Relaxed surfaces of CuIn3Sb2Te2 (P-4m2)

Miller indices refer to the conventional cell with roughly a = 4.6 Å, c = 12.8 Å. A slab's termination, or an adsorbate's site, needn't be the most stable one. Unless it was free, the lattice is the bulk crystal's, which may come from another functional.

A (114) slab (5 Cu, 15 In, 10 Sb and 10 Te atoms), relaxed in r2SCAN+rVV10:
40
Lattice="6.3891 0 0 0 17.9713 0 0 0 23.7441" pbc="T T F"
Sb 4.957 4.493 6.888
Sb 4.904 9.097 7.02
Te 4.726 17.7 7.261
Te 4.82 13.598 7.435
In 3.615 2.237 7.816
In 3.567 6.767 7.8
In 3.514 11.285 8.06
Cu 3.543 15.639 8.125
In 6.231 4.476 9.437
In 6.205 9.044 9.538
Te 1.447 15.374 9.488
Sb 1.45 2.148 9.563
Sb 1.477 6.759 9.647
Cu 6.145 13.368 9.621
In 6.32 17.735 9.596
Te 1.41 11.373 9.88
Sb 4.704 4.471 11.835
Te 4.684 13.204 11.774
In 3.084 15.537 11.783
In 3.068 2.171 11.872
Cu 3.075 11.157 11.872
Sb 4.704 17.843 11.909
In 3.084 6.776 11.962
Te 4.684 9.11 11.97
Te 1.41 10.94 13.864
In 6.32 4.578 14.149
Cu 6.145 8.946 14.123
Sb 1.477 15.555 14.097
Sb 1.45 2.194 14.181
In 6.205 13.27 14.206
Te 1.447 6.939 14.256
In 6.231 17.837 14.307
Cu 3.543 6.675 15.619
In 3.514 11.029 15.684
In 3.615 2.105 15.928
In 3.567 15.547 15.944
Te 4.82 8.716 16.309
Te 4.726 4.613 16.483
Sb 4.904 13.217 16.724
Sb 4.957 17.821 16.856

A (201) slab (5 Cu, 15 In, 10 Sb and 10 Te atoms), relaxed in r2SCAN+rVV10 with the first 15 atoms held:
40
Lattice="4.5178 0 0 0 25.6737 0 0 0 25.2322" pbc="T T F"
Sb 0 19.9 10.572
In 2.259 21.53 10.864
Te 2.259 10.379 11.165
Cu 0 11.644 11.391
Te 0 0.072 11.617
In 2.259 1.759 11.919
Sb 2.259 16.226 12.21
In 0 17.864 12.503
Sb 0 6.665 12.796
In 2.259 8.295 13.087
Te 2.259 22.819 13.389
Cu 0 24.084 13.615
Te 0 12.512 13.841
In 2.259 14.198 14.142
Sb 2.259 2.991 14.434
Te 0 0.633 7.206
Sb 2.259 16.791 7.428
In 2.259 2.06 7.924
Sb 0 7.355 7.935
In 0 18.024 8.486
Te 2.259 23.436 8.876
In 2.259 8.525 9.088
Cu 0 24.619 9.244
Te 0 13.265 9.398
In 2.259 14.985 9.638
Sb 2.259 3.873 10.022
In 0 5.573 10.135
In 0 4.646 14.842
Sb 0 19.08 15.032
Cu 0 10.492 15.281
In 2.259 20.716 15.343
In 2.259 0.531 15.68
Te 2.259 9.495 15.712
Te 0 24.712 16.243
In 0 16.601 16.334
In 2.259 6.979 16.94
Sb 2.259 15.05 16.872
Cu 0 22.534 17.528
Sb 0 5.489 17.566
Te 2.259 21.613 17.982

A (312) slab (8 Cu, 24 In, 16 Sb and 16 Te atoms), relaxed in r2SCAN+rVV10 with the first 24 atoms held:
64
Lattice="14.1599 0 0 -5.7657 13.0714 0 0 0 25.2399" pbc="T T F"
Cu 9.836 5.9 10.689
In -0.127 12.436 10.689
Sb -0.892 9.756 11.019
Te 9.41 3.37 11.102
In 1.234 0.544 11.35
In 5.718 7.207 11.421
Te 8.82 10.917 11.669
Sb 4.961 4.531 11.753
Cu 11.277 1.851 12.083
In 1.314 8.387 12.083
Sb 0.55 5.708 12.412
Te 5.085 12.393 12.496
In -3.09 9.567 12.744
In 7.16 3.158 12.815
Sb 6.403 0.482 13.146
Te 10.262 6.869 13.063
In 2.756 4.338 13.476
Cu 6.953 10.874 13.476
Sb 1.991 1.659 13.806
Te 6.527 8.344 13.889
In -1.648 5.519 14.137
In 2.835 12.181 14.208
Te 11.703 2.82 14.456
Sb 2.079 9.505 14.54
Sb 6.291 3.372 7.218
Te -4.028 9.865 7.347
In -4.54 12.791 7.567
Sb 1.939 4.551 7.803
In 6.206 5.997 8.079
Te 6.302 11.106 8.148
In 3.497 6.745 8.424
Cu 13.045 0.198 8.717
Sb 1.907 12.427 8.706
Te -2.464 5.802 8.877
In -2.273 8.55 8.92
In 7.915 2.094 9.045
In 4.133 3.275 9.187
Cu 8.366 10.01 9.251
Sb 3.384 0.576 9.508
In 0.006 4.712 9.812
Te 7.975 7.416 9.754
In 4.211 11.457 9.962
Te 13.176 2.022 10.377
Sb 3.518 8.699 10.412
Cu 8.399 6.921 14.95
In 4.212 0.429 14.992
Sb -2.19 10.665 15.246
Te 7.94 4.18 15.41
In 4.341 8.23 15.568
In -0.052 1.752 15.685
Cu 9.599 2.233 15.737
Te 7.437 12.101 15.702
Sb 3.543 5.58 15.931
In -0.235 8.708 15.904
In 9.424 10.287 16.264
In 5.392 3.572 16.501
Te 3.431 13.042 16.792
Sb -1.239 6.332 16.898
Cu 5.354 11.39 16.905
In 1.141 4.856 17.119
Te 8.313 8.013 17.345
Sb 4.114 1.401 17.702
Te 5.65 9.127 17.901
Sb 1.374 2.266 18.143

A (301) slab (7 Cu, 21 In, 14 Sb and 14 Te atoms), relaxed in r2SCAN+rVV10 with the first 22 atoms held:
56
Lattice="4.5178 0 0 0 38.1778 0 0 0 24.6496" pbc="T T F"
In 0 31.369 10.358
Te 0 13.556 10.51
In 2.259 15.258 10.712
Te 2.259 36.367 10.953
Cu 0 37.643 11.105
Sb 0 20.207 11.302
In 2.259 21.851 11.498
Sb 2.259 4.087 11.656
In 0 5.739 11.853
Te 0 26.104 12.005
In 2.259 27.805 12.208
Te 2.259 10.737 12.449
Cu 0 12.013 12.601
Sb 0 32.754 12.798
In 2.259 34.399 12.994
Sb 2.259 16.634 13.151
In 0 18.287 13.348
Te 0 0.474 13.5
In 2.259 2.175 13.703
Te 2.259 23.285 13.944
Cu 0 24.561 14.096
Sb 0 7.124 14.293
Sb 2.259 4.352 6.839
Te 0 26.334 7.509
In 0 5.651 7.819
Te 2.259 11.086 7.838
Sb 0 33.027 8.043
In 2.259 27.8 8.145
Sb 2.259 16.907 8.371
Cu 0 11.891 8.603
Te 0 0.964 9.024
In 2.259 34.305 9.069
In 2.259 2.695 9.161
In 0 18.226 9.313
Te 2.259 23.63 9.406
Cu 0 24.854 9.693
Sb 0 7.644 9.792
In 2.259 9.316 9.954
Sb 2.259 29.709 10.161
In 2.259 8.767 14.517
In 2.259 14.276 14.56
Sb 2.259 29.283 14.635
In 0 30.95 15.014
Cu 0 36.714 15.048
Te 0 12.791 15.162
In 2.259 20.846 15.318
Te 2.259 35.738 15.544
In 0 4.723 15.733
Sb 0 19.372 16.006
In 2.259 26.936 16.103
Sb 2.259 3.203 16.369
Cu 0 10.7 16.589
Te 0 25.388 16.604
In 2.259 33.328 16.965
Te 2.259 9.801 17.099
Sb 0 31.887 17.699

A (211) slab (6 Cu, 18 In, 12 Sb and 12 Te atoms), relaxed in r2SCAN+rVV10 with the first 18 atoms held:
48
Lattice="10.1021 0 0 -4.0408 12.797 0 0 0 26.0998" pbc="T T F"
Sb -1.01 5.872 10.95
In -3.031 10.953 11.16
Sb 2.02 9.318 11.422
Cu 4.041 1.276 11.684
Te 9.092 0.007 11.887
In 7.071 4.396 12.208
Te 2.02 2.704 12.479
In 0 7.834 12.682
Sb 5.051 6.191 12.945
In 3.031 11.272 13.155
Sb -2.02 9.637 13.417
Cu 0 1.595 13.679
Te 5.051 0.326 13.882
In 3.031 4.715 14.204
Te 8.082 3.023 14.474
In 6.061 8.153 14.677
Sb 1.01 6.51 14.94
In -1.01 11.591 15.15
Sb 0.793 7.902 7.451
In 5.843 11.794 7.653
Te 2.957 12.328 7.831
Te -0.184 2.424 8.534
In 3.698 2.662 8.482
Sb 2.744 5.991 8.562
Cu 1.617 0.752 8.677
In 1.334 10.342 8.895
In -1.558 7.804 9
Sb 6.054 9.11 9.223
Cu 8.061 0.992 9.676
Te -0.782 12.236 10.01
In 1.14 4.273 10.201
Te 6.047 2.457 10.508
In 4.067 7.512 10.596
Sb 3.923 9.782 15.487
Cu 6.24 1.701 15.69
Te 0.959 0.681 15.906
In -1.045 5.054 16.155
Te 4.162 3.258 16.388
In 4.647 12.188 16.647
In 1.726 8.505 16.856
Cu 1.791 2.766 17.053
Sb 6.893 6.73 17.053
In 4.325 5.725 17.687
In -1.67 9.029 17.66
Sb 0.365 10.988 17.695
Te 6.587 0.512 17.929
Te 0.476 4.329 18.495
Sb 2.093 6.61 19.097

A (301) slab (7 Cu, 21 In, 14 Sb and 14 Te atoms), relaxed in r2SCAN+rVV10 with the first 22 atoms held:
56
Lattice="4.5178 0 0 0 38.1778 0 0 0 24.6554" pbc="T T F"
In 2.259 27.805 10.363
Te 2.259 10.737 10.604
Cu 0 12.013 10.756
Sb 0 32.754 10.953
In 2.259 34.399 11.149
Sb 2.259 16.634 11.307
In 0 18.287 11.504
Te 0 0.474 11.656
In 2.259 2.175 11.859
Te 2.259 23.285 12.1
Cu 0 24.561 12.252
Sb 0 7.124 12.449
In 2.259 8.768 12.645
Sb 2.259 29.182 12.802
In 0 30.835 12.999
Te 0 13.022 13.151
In 2.259 14.723 13.354
Te 2.259 35.833 13.595
Cu 0 37.109 13.747
Sb 0 19.672 13.944
In 2.259 21.316 14.14
Sb 2.259 3.552 14.298
Te 0 0.76 7.176
Sb 0 7.532 7.562
In 2.259 2.227 7.823
Te 2.259 23.553 7.758
Sb 2.259 29.436 8.019
Cu 0 24.367 8.425
Te 0 13.342 8.491
In 2.259 8.763 8.628
In 0 30.75 8.981
Te 2.259 36.213 9.074
Sb 0 19.914 9.224
In 2.259 14.749 9.328
Cu 0 37.426 9.337
Sb 2.259 4.161 9.822
In 2.259 21.565 9.778
In 0 5.867 9.864
Te 0 26.093 10.253
In 0 5.241 14.631
Te 0 25.637 14.577
Cu 0 11.047 14.669
In 2.259 27.331 14.975
Te 2.259 10.106 15.208
In 0 17.296 15.385
Sb 0 32.213 15.524
In 2.259 1.141 15.709
In 2.259 33.896 15.68
Sb 2.259 15.755 15.996
Cu 0 23.578 16.046
Te 0 37.803 16.311
In 2.259 7.653 16.561
Te 2.259 22.613 16.595
In 0 29.804 16.97
Sb 0 6.229 17.301
Sb 2.259 28.319 17.644

A (101) slab (3 Cu, 9 In, 6 Sb and 6 Te atoms), relaxed in r2SCAN+rVV10 with the first 10 atoms held:
24
Lattice="4.5178 0 0 0 13.4198 0 0 0 26.6531" pbc="T T F"
In 2.259 8.315 10.975
Sb 2.259 2.862 11.424
In 0 4.429 11.984
Te 0 12.348 12.417
In 2.259 0.542 12.994
Te 2.259 9.168 13.679
Cu 0 10.378 14.111
Sb 0 5.235 14.672
In 2.259 6.794 15.229
Sb 2.259 1.341 15.678
Sb 2.259 4.184 6.811
In 0 5.234 8.044
Te 0 0.37 8.244
In 2.259 2.021 8.674
Te 2.259 10.603 9.435
Cu 0 11.792 9.889
Sb 0 6.751 10.412
In 0 2.916 16.303
Te 0 10.919 16.624
In 2.259 12.511 17.431
Cu 0 8.629 17.622
Te 2.259 7.575 18.009
In 2.259 4.865 18.768
Sb 0 3.295 19.137

A (313) slab (8 Cu, 24 In, 16 Sb and 16 Te atoms), relaxed in r2SCAN+rVV10 with the first 24 atoms held:
64
Lattice="13.4198 0 0 -1.5209 14.2054 0 0 0 25.0375" pbc="T T F"
Te 10.827 7.625 10.575
Cu 8.857 12.443 10.839
Te 7.647 10.158 11.103
In 6.794 0.727 11.229
Sb 3.714 12.611 11.374
In 2.908 3.185 11.515
Sb 1.341 0.862 11.657
In 12.441 5.642 11.802
Te 10.827 3.314 11.928
Cu 8.857 8.132 12.192
Te 7.647 5.848 12.456
In 5.273 10.622 12.582
Sb 3.714 8.3 12.726
In 1.387 13.08 12.868
Sb -0.18 10.757 13.01
In 12.441 1.332 13.155
Te 9.307 13.209 13.281
Cu 8.857 3.822 13.545
Te 7.647 1.537 13.809
In 5.273 6.312 13.935
Sb 3.714 3.99 14.079
In 1.387 8.769 14.221
Sb -0.18 6.446 14.363
In 10.92 11.227 14.508
Sb 5.298 11.331 7.136
Sb 1.142 13.49 7.235
Te 12.373 1.942 7.797
In 12.729 4.815 8.034
Te 8.799 4.282 8.064
In 4.027 1.245 8.406
Sb 4.937 6.763 8.355
Sb 1.306 9.352 8.511
In 2.857 11.702 8.79
In 7.08 12.474 8.837
Cu 10.489 5.857 8.863
In 5.964 9.228 8.851
In 0.516 -0.001 9.066
Te 10.787 11.868 9.184
Cu 10.58 2.969 9.356
In 6.894 5.375 9.756
Te 9.329 0.616 9.991
Sb 5.354 2.878 10.127
In 2.789 7.564 10.121
Sb 1.334 5.122 10.211
In -0.758 9.989 10.323
Te 9.151 8.974 14.627
In 1.062 3.938 15.047
Cu 7.493 13.92 15.043
In 10.634 6.689 15.194
Te 5.933 11.518 15.225
In 5.299 2.047 15.283
Sb 2.139 13.997 15.472
Cu 6.818 9.175 15.61
Sb 12.705 1.973 15.973
In 3.208 11.484 16.044
Te 9.109 4.57 16.055
In -0.543 13.957 16.29
Te 5.565 7.222 16.548
Cu 6.74 5.05 16.837
In 8.817 1.774 16.981
Sb 1.248 9.739 16.953
Sb -1.185 11.373 17.105
Te 8.754 13.779 17.288
Te 6.306 2.765 17.812

A (312) slab (16 Cu, 48 In, 32 Sb and 32 Te atoms), relaxed in r2SCAN+rVV10 with the first 52 atoms held:
128
Lattice="14.2866 0 0 -2.8573 25.9111 0 0 0 25.5587" pbc="T T F"
Cu 7.143 1.575 10.689
In 2.857 8.053 10.689
Cu -1.429 14.531 10.689
In 8.572 21.009 10.689
Sb 0.714 9.834 11.019
Sb 6.429 22.789 11.019
Te 5 2.986 11.102
Te 10.715 15.942 11.102
In 10.001 4.815 11.421
In 5.715 11.606 11.35
In 1.429 17.771 11.421
In 11.429 24.562 11.35
Te 12.144 0.48 11.669
Te 3.572 13.435 11.669
Sb 7.858 6.588 11.753
Sb -0.714 19.543 11.753
Cu 2.857 1.891 12.083
In 12.858 8.368 12.083
Cu 8.572 14.846 12.083
In 4.286 21.324 12.083
Sb 10.715 10.149 12.412
Sb 2.143 23.105 12.412
Te 0.714 3.301 12.496
Te 6.429 16.257 12.496
In 1.429 11.921 12.744
In 7.143 24.877 12.744
In 5.715 5.13 12.815
In 11.429 18.086 12.815
Te 7.858 0.795 13.063
Sb 3.572 6.903 13.146
Te -0.714 13.75 13.063
Sb 9.286 19.858 13.146
Cu 12.858 2.206 13.476
In 8.572 8.683 13.476
Cu 4.286 15.161 13.476
In 0 21.639 13.476
Sb 6.429 10.464 13.806
Sb -2.143 23.42 13.806
Te 10.715 3.616 13.889
Te 2.143 16.572 13.889
In 11.429 12.237 14.137
In 2.857 25.192 14.137
In 1.429 5.445 14.208
In 7.143 18.401 14.208
Te 3.572 1.11 14.456
Sb -0.714 7.218 14.54
Te 9.286 14.065 14.456
Sb 5 20.173 14.54
Cu 8.572 2.521 14.87
In 4.286 8.998 14.87
Cu 0 15.476 14.87
In 10.001 21.954 14.87
Te 2.128 12.702 7.412
Te 7.843 25.657 7.412
In 5.018 11.818 7.526
In 10.732 24.773 7.526
Sb 9.052 9.364 7.795
Sb 0.481 22.319 7.795
Sb 7.257 5.071 7.866
Sb -1.315 18.027 7.866
Te 13.436 2.764 8.047
Te 4.864 15.719 8.047
Sb 2.27 6.178 8.619
Sb 7.985 19.133 8.619
Cu 0.582 0.886 8.676
Cu 6.297 13.842 8.676
In 10.799 7.564 8.757
In 2.227 20.519 8.757
In 0.183 11.605 8.939
Te 12.024 12.868 8.854
In 5.897 24.56 8.939
Te 3.452 25.824 8.854
In 4.718 4.902 9.041
In 10.433 17.858 9.041
Cu 12.001 1.024 9.191
Cu 3.429 13.98 9.191
In 7.154 7.69 9.252
In -1.418 20.645 9.252
Te 8.797 3.186 9.418
Te 0.226 16.142 9.418
Sb 4.963 9.519 9.491
Sb 10.678 22.474 9.491
In 0.491 4.392 9.876
In 10.011 11.104 9.855
In 6.205 17.348 9.876
In 1.439 24.059 9.855
Te 2.231 0.106 10.348
Te 7.945 13.061 10.348
Sb 12.362 6.098 10.416
Sb 3.79 19.053 10.416
Sb 1.893 10.581 15.218
Sb 7.607 23.536 15.218
Te 6.35 4.062 15.403
Te 12.065 17.017 15.403
In 11.462 5.712 15.531
In 2.89 18.667 15.531
Te 13.753 1.234 15.685
Cu 3.929 3.282 15.722
In 7.345 12.306 15.692
Te 5.181 14.189 15.685
Cu 9.643 16.238 15.722
In -1.226 25.261 15.692
Sb 9.397 7.55 15.976
Sb 0.825 20.506 15.976
In 11.315 0.061 16.199
In 2.743 13.017 16.199
In 6.8 6.663 16.497
In -1.772 19.619 16.497
Te 1.901 4.401 16.797
In -0.296 9.143 16.814
Sb 12.197 11.455 16.782
Te 7.616 17.357 16.797
In 5.419 22.099 16.814
Sb 3.625 24.41 16.782
Cu 13.849 3.416 16.896
Cu 5.277 16.371 16.896
In 9.799 10.094 17.128
In 1.228 23.049 17.128
Te 9.667 2.043 17.242
Te 1.096 14.998 17.242
In 2.246 7.498 17.295
In 7.961 20.454 17.295
Sb 5.257 8.714 17.596
Sb 10.972 21.67 17.596
Te 11.659 4.076 17.854
Te 3.087 17.031 17.854
Sb 7.311 10.854 18.129
Sb -1.261 23.81 18.129
